Relaxed structures from a DFT study of CHNH adsorbed on Si-terminated TiSi(210) (axes b < c < a)

They can include metastable forms and reference structures, such as a clean host or a free molecule. Learned potentials proposed many of the starting structures, and made any amorphous part.

A slab (CH2NSi32Ti32), relaxed in rev-vdW-DF2 with the first 36 atoms held:
68
Lattice="10.9641 0 0 -4.5495 8.8918 0 0 0 22.5" pbc="T T F"
Si -0.157 1.901 6
Si 4.657 3.206 6
Si -2.432 6.347 6
Si 2.382 7.652 6
Ti 2.087 3.151 6.142
Ti 6.984 4.295 6.142
Ti -0.188 7.597 6.142
Ti 4.709 8.741 6.142
Ti 1.447 0.019 6.636
Ti 6.344 1.162 6.636
Ti -0.828 4.465 6.636
Ti 4.069 5.608 6.636
Si 3.774 1.107 6.778
Si 8.588 2.413 6.778
Si 1.499 5.553 6.778
Si 6.313 6.859 6.778
Si 8.401 0.67 8.426
Si 2.251 1.975 8.426
Si 6.126 5.116 8.426
Si -0.024 6.421 8.426
Ti -0.319 1.92 8.568
Ti 4.578 3.064 8.568
Ti -2.594 6.366 8.568
Ti 2.303 7.51 8.568
Ti 7.73 3.234 9.062
Ti 1.663 4.377 9.062
Ti 5.455 7.68 9.062
Ti -0.612 8.823 9.062
Si 6.182 1.181 9.204
Si -0.907 4.322 9.204
Si 3.907 5.627 9.204
Si -3.182 8.768 9.204
Si -0.155 0.744 10.852
Si 3.72 3.885 10.852
Si -2.43 5.19 10.852
Si 1.445 8.331 10.852
Ti 8.23 0.689 11.029
Ti 2.171 1.831 11.046
Ti 5.959 5.161 11.034
Ti -0.106 6.271 11.042
Ti 5.317 1.982 11.501
Ti -0.746 3.135 11.5
Ti 3.047 6.452 11.51
Si 7.63 3.128 11.596
Si 1.514 4.359 11.623
Ti -3.043 7.573 11.572
Si -0.766 8.785 11.636
Si 5.344 7.593 11.664
Ti -0.282 0.756 13.313
Si 6.116 3.849 13.35
Ti 3.572 3.917 13.351
Ti -2.559 5.077 13.42
Ti 1.338 8.362 13.352
Si 1.289 2.772 13.524
Si -0.967 7.204 13.523
Si 3.918 8.372 13.538
Ti 7.874 1.912 13.749
Ti 2.992 0.94 13.754
Ti 0.678 5.313 13.774
Ti 5.717 6.329 13.85
Si 5.292 1.833 14.218
Si -0.952 3.229 14.19
Si 2.999 6.284 14.195
Si -3.182 7.968 14.253
N 7.362 5.476 15.184
C 7.116 6.792 15.509
H 7.025 4.777 15.855
H 6.719 7.063 16.495

A slab (CH2NSi32Ti32), relaxed in rev-vdW-DF2 with the first 36 atoms held:
68
Lattice="10.9641 0 0 -4.5495 8.8918 0 0 0 22.5" pbc="T T F"
Si -0.157 1.901 6
Si 4.657 3.206 6
Si -2.432 6.347 6
Si 2.382 7.652 6
Ti 2.087 3.151 6.142
Ti 6.984 4.295 6.142
Ti -0.188 7.597 6.142
Ti 4.709 8.741 6.142
Ti 1.447 0.019 6.636
Ti 6.344 1.162 6.636
Ti -0.828 4.465 6.636
Ti 4.069 5.608 6.636
Si 3.774 1.107 6.778
Si 8.588 2.413 6.778
Si 1.499 5.553 6.778
Si 6.313 6.859 6.778
Si 8.401 0.67 8.426
Si 2.251 1.975 8.426
Si 6.126 5.116 8.426
Si -0.024 6.421 8.426
Ti -0.319 1.92 8.568
Ti 4.578 3.064 8.568
Ti -2.594 6.366 8.568
Ti 2.303 7.51 8.568
Ti 7.73 3.234 9.062
Ti 1.663 4.377 9.062
Ti 5.455 7.68 9.062
Ti -0.612 8.823 9.062
Si 6.182 1.181 9.204
Si -0.907 4.322 9.204
Si 3.907 5.627 9.204
Si -3.182 8.768 9.204
Si -0.155 0.744 10.852
Si 3.72 3.885 10.852
Si -2.43 5.19 10.852
Si 1.445 8.331 10.852
Ti 8.229 0.696 11.024
Ti 2.174 1.814 11.033
Ti 5.945 5.123 11.049
Ti -0.101 6.268 11.044
Ti 5.32 2.001 11.495
Ti -0.749 3.141 11.514
Ti -3.019 7.593 11.501
Si 7.622 3.128 11.612
Si 1.52 4.343 11.628
Ti 3.064 6.434 11.555
Si 5.356 7.576 11.617
Si -0.755 8.789 11.618
Ti -0.221 0.629 13.351
Ti 3.586 3.924 13.42
Ti -2.481 5.064 13.353
Ti 1.296 8.397 13.353
Si 3.88 8.41 13.404
Si 1.289 2.714 13.527
Si 6.21 3.905 13.487
Si -0.974 7.174 13.52
Ti 2.927 0.817 13.753
Ti 7.839 1.909 13.768
Ti 0.598 5.229 13.764
Ti 5.544 6.322 13.791
Si 5.231 1.825 14.171
Si -0.957 3.158 14.195
Si 2.785 6.384 14.232
Si -3.23 7.614 14.172
C 4.482 4.764 15.166
N 4.175 6.124 15.405
H 5.063 4.295 15.975
H 4.388 6.587 16.296

A slab (CH2NSi32Ti32), relaxed in rev-vdW-DF2 with the first 36 atoms held:
68
Lattice="10.9641 0 0 -4.5495 8.8918 0 0 0 22.5" pbc="T T F"
Si -0.157 1.901 6
Si 4.657 3.206 6
Si -2.432 6.347 6
Si 2.382 7.652 6
Ti 2.087 3.151 6.142
Ti 6.984 4.295 6.142
Ti -0.188 7.597 6.142
Ti 4.709 8.741 6.142
Ti 1.447 0.019 6.636
Ti 6.344 1.162 6.636
Ti -0.828 4.465 6.636
Ti 4.069 5.608 6.636
Si 3.774 1.107 6.778
Si 8.588 2.413 6.778
Si 1.499 5.553 6.778
Si 6.313 6.859 6.778
Si 8.401 0.67 8.426
Si 2.251 1.975 8.426
Si 6.126 5.116 8.426
Si -0.024 6.421 8.426
Ti -0.319 1.92 8.568
Ti 4.578 3.064 8.568
Ti -2.594 6.366 8.568
Ti 2.303 7.51 8.568
Ti 7.73 3.234 9.062
Ti 1.663 4.377 9.062
Ti 5.455 7.68 9.062
Ti -0.612 8.823 9.062
Si 6.182 1.181 9.204
Si -0.907 4.322 9.204
Si 3.907 5.627 9.204
Si -3.182 8.768 9.204
Si -0.155 0.744 10.852
Si 3.72 3.885 10.852
Si -2.43 5.19 10.852
Si 1.445 8.331 10.852
Ti 8.232 0.695 11.04
Ti 2.168 1.825 11.026
Ti 5.954 5.141 11.033
Ti -0.116 6.266 11.04
Ti 5.323 2.003 11.517
Ti 3.046 6.441 11.5
Ti -3.023 7.591 11.488
Si 7.623 3.139 11.631
Ti -0.742 3.164 11.563
Si 1.518 4.355 11.638
Si 5.345 7.572 11.611
Si -0.758 8.814 11.594
Ti -0.167 0.552 13.339
Ti 1.327 8.383 13.348
Si 1.34 2.676 13.425
Ti 3.6 3.899 13.356
Ti -2.426 5.063 13.447
Si -0.962 7.243 13.395
Si 6.191 3.904 13.536
Si 3.913 8.329 13.514
Ti 7.795 1.842 13.74
Ti 5.589 6.337 13.749
Ti 2.934 0.807 13.762
Ti 0.54 5.222 13.827
Si 5.214 1.829 14.202
Si 2.92 6.255 14.168
Si -3.195 7.607 14.174
Si -0.919 2.86 14.257
N -1.262 5.231 15.214
C -0.4 4.184 15.484
H -1.281 6.001 15.894
H 0.141 4.109 16.435

A slab (CH2NSi32Ti32), relaxed in rev-vdW-DF2 with the first 36 atoms held:
68
Lattice="10.9641 0 0 -4.5495 8.8918 0 0 0 22.5" pbc="T T F"
Si -0.157 1.901 6
Si 4.657 3.206 6
Si -2.432 6.347 6
Si 2.382 7.652 6
Ti 2.087 3.151 6.142
Ti 6.984 4.295 6.142
Ti -0.188 7.597 6.142
Ti 4.709 8.741 6.142
Ti 1.447 0.019 6.636
Ti 6.344 1.162 6.636
Ti -0.828 4.465 6.636
Ti 4.069 5.608 6.636
Si 3.774 1.107 6.778
Si 8.588 2.413 6.778
Si 1.499 5.553 6.778
Si 6.313 6.859 6.778
Si 8.401 0.67 8.426
Si 2.251 1.975 8.426
Si 6.126 5.116 8.426
Si -0.024 6.421 8.426
Ti -0.319 1.92 8.568
Ti 4.578 3.064 8.568
Ti -2.594 6.366 8.568
Ti 2.303 7.51 8.568
Ti 7.73 3.234 9.062
Ti 1.663 4.377 9.062
Ti 5.455 7.68 9.062
Ti -0.612 8.823 9.062
Si 6.182 1.181 9.204
Si -0.907 4.322 9.204
Si 3.907 5.627 9.204
Si -3.182 8.768 9.204
Si -0.155 0.744 10.852
Si 3.72 3.885 10.852
Si -2.43 5.19 10.852
Si 1.445 8.331 10.852
Ti 8.231 0.702 11.016
Ti 2.176 1.819 11.03
Ti 5.957 5.139 11.037
Ti -0.1 6.27 11.044
Ti 5.326 2.001 11.509
Ti -0.751 3.134 11.517
Ti 3.046 6.442 11.505
Ti -3.023 7.582 11.511
Si 1.516 4.347 11.622
Si 5.349 7.583 11.608
Si -0.757 8.793 11.624
Si 7.63 3.129 11.664
Ti -0.236 0.641 13.372
Ti 3.602 3.92 13.351
Ti -2.511 5.114 13.352
Si 3.887 8.335 13.421
Ti 1.306 8.373 13.358
Si 1.328 2.739 13.472
Si 6.175 3.92 13.524
Si -0.972 7.184 13.533
Ti 5.599 6.353 13.749
Ti 2.931 0.835 13.761
Ti 0.711 5.325 13.761
Ti 7.867 1.896 13.917
Si 5.209 1.835 14.186
Si 2.99 6.29 14.195
Si -3.22 7.646 14.187
Si -0.876 3.354 14.264
C 9.696 1.783 15.241
H -0.492 1.038 15.559
N 8.45 1.747 15.814
H 8.278 1.017 16.509

A slab (CH2NSi32Ti32), relaxed in rev-vdW-DF2 with the first 36 atoms held:
68
Lattice="10.9641 0 0 -4.5495 8.8918 0 0 0 22.5" pbc="T T F"
Si -0.157 1.901 6
Si 4.657 3.206 6
Si -2.432 6.347 6
Si 2.382 7.652 6
Ti 2.087 3.151 6.142
Ti 6.984 4.295 6.142
Ti -0.188 7.597 6.142
Ti 4.709 8.741 6.142
Ti 1.447 0.019 6.636
Ti 6.344 1.162 6.636
Ti -0.828 4.465 6.636
Ti 4.069 5.608 6.636
Si 3.774 1.107 6.778
Si 8.588 2.413 6.778
Si 1.499 5.553 6.778
Si 6.313 6.859 6.778
Si 8.401 0.67 8.426
Si 2.251 1.975 8.426
Si 6.126 5.116 8.426
Si -0.024 6.421 8.426
Ti -0.319 1.92 8.568
Ti 4.578 3.064 8.568
Ti -2.594 6.366 8.568
Ti 2.303 7.51 8.568
Ti 7.73 3.234 9.062
Ti 1.663 4.377 9.062
Ti 5.455 7.68 9.062
Ti -0.612 8.823 9.062
Si 6.182 1.181 9.204
Si -0.907 4.322 9.204
Si 3.907 5.627 9.204
Si -3.182 8.768 9.204
Si -0.155 0.744 10.852
Si 3.72 3.885 10.852
Si -2.43 5.19 10.852
Si 1.445 8.331 10.852
Ti 8.228 0.712 11.019
Ti 2.189 1.813 11.014
Ti 5.939 5.142 11.045
Ti -0.098 6.266 11.042
Ti 5.314 1.99 11.495
Ti -0.756 3.145 11.504
Ti 3.039 6.45 11.54
Ti -3.019 7.58 11.512
Si 7.613 3.136 11.612
Si 1.513 4.359 11.633
Si 5.361 7.573 11.624
Si -0.763 8.777 11.619
Ti -0.165 0.608 13.35
Si 1.293 2.646 13.39
Si 6.183 3.911 13.447
Ti 3.545 3.986 13.424
Ti -2.471 5.05 13.362
Ti 1.269 8.464 13.354
Si 3.954 8.52 13.415
Si -0.941 7.131 13.552
Ti 2.938 0.786 13.764
Ti 7.86 1.981 13.801
Ti 5.449 6.314 13.802
Ti 0.799 5.215 13.874
Si 5.208 1.888 14.198
Si -0.88 3.17 14.2
Si 2.865 6.696 14.16
Si -3.233 7.568 14.183
N 2.482 4.616 15.166
C 3.714 5.367 15.193
H 2.417 3.88 15.88
H 4.323 5.324 16.108
